Relaxed structures: Pm-3m TiRe(110) on I-42d AgInSe2(110)

4 cells of TiRe(110) on 1 of AgInSe2(110), with [1-1-2] along [1-11]; the film is strained by −1.1% and −4.9% in the plane and +3.5% along its normal. The learned potential PET-MAD placed the film on the substrate, for up to three pairs of terminations. DFT then relaxed up to 6 Å on each side of the interface, with the rest of the substrate held and the rest of the film rigid, and the same atoms of each slab alone.

The strained slab of Pm-3m TiRe(110) alone (24 Re and 24 Ti atoms), relaxed in r2SCAN+rVV10:
48
Lattice="7.312 0 0 -2.1758 6.9808 0 0 0 25.6" pbc="T T F"
Re 3.501 0.597 7.178
Ti 5.97 1.462 7.201
Re 1.131 2.341 7.177
Ti 3.602 3.213 7.2
Re -1.238 4.084 7.178
Ti 1.234 4.963 7.201
Re 3.701 5.829 7.178
Ti -1.142 6.703 7.201
Re -0.153 0.595 9.403
Ti 2.317 1.468 9.429
Re 4.788 2.34 9.403
Ti -0.055 3.213 9.429
Re 2.416 4.086 9.403
Ti 4.887 4.957 9.43
Re 0.044 5.831 9.403
Ti 2.514 6.703 9.431
Re 3.504 0.595 11.661
Ti 5.973 1.467 11.678
Re 1.132 2.34 11.66
Ti 3.602 3.213 11.678
Re -1.24 4.085 11.661
Ti 1.23 4.958 11.678
Re 3.7 5.831 11.661
Ti -1.142 6.703 11.678
Re -0.151 0.595 13.928
Ti 2.316 1.468 13.933
Re 4.789 2.34 13.928
Ti -0.055 3.213 13.933
Re 2.417 4.085 13.928
Ti 4.885 4.959 13.933
Re 0.045 5.83 13.928
Ti 2.513 6.704 13.933
Ti 5.973 1.468 16.139
Ti 3.602 3.213 16.139
Ti 1.23 4.958 16.139
Ti -1.142 6.703 16.139
Re 3.504 0.595 16.206
Re 1.132 2.34 16.206
Re -1.24 4.085 16.206
Re 3.7 5.83 16.206
Re -0.152 0.593 18.346
Re 4.788 2.338 18.346
Re 2.416 4.083 18.346
Re 0.044 5.829 18.346
Ti 2.32 1.468 18.422
Ti -0.052 3.213 18.422
Ti 4.888 4.958 18.422
Ti 2.517 6.703 18.422
